Relaxed crystal structures

RbGeI3 (Pm-3m), relaxed in r2SCAN+rVV10:
{"group": "Pm-3m", "cell": {"a": 5.848}, "sites": [["Rb", "1a", 0, 0, 0], ["Ge", "1b", 0.5, 0.5, 0.5], ["I", "3c", 0, 0.5, 0.5]]}

CsGeI3 (Pm-3m), relaxed in r2SCAN+rVV10:
{"group": "Pm-3m", "cell": {"a": 5.878}, "sites": [["Cs", "1a", 0, 0, 0], ["Ge", "1b", 0.5, 0.5, 0.5], ["I", "3c", 0, 0.5, 0.5]]}

CsGeBr3 (Pm-3m), relaxed in r2SCAN+rVV10:
{"group": "Pm-3m", "cell": {"a": 5.493}, "sites": [["Cs", "1a", 0, 0, 0], ["Ge", "1b", 0.5, 0.5, 0.5], ["Br", "3c", 0, 0.5, 0.5]]}

CsK3Te (Pm-3m), relaxed in r2SCAN+rVV10:
{"group": "Pm-3m", "cell": {"a": 6.894}, "sites": [["Cs", "1a", 0, 0, 0], ["Te", "1b", 0.5, 0.5, 0.5], ["K", "3c", 0, 0.5, 0.5]]}

RbGeCl3 (Pm-3m), relaxed in r2SCAN+rVV10:
{"group": "Pm-3m", "cell": {"a": 5.189}, "sites": [["Rb", "1a", 0, 0, 0], ["Ge", "1b", 0.5, 0.5, 0.5], ["Cl", "3c", 0, 0.5, 0.5]]}

RbGeBr3 (Pm-3m), relaxed in r2SCAN+rVV10:
{"group": "Pm-3m", "cell": {"a": 5.453}, "sites": [["Rb", "1a", 0, 0, 0], ["Ge", "1b", 0.5, 0.5, 0.5], ["Br", "3c", 0, 0.5, 0.5]]}
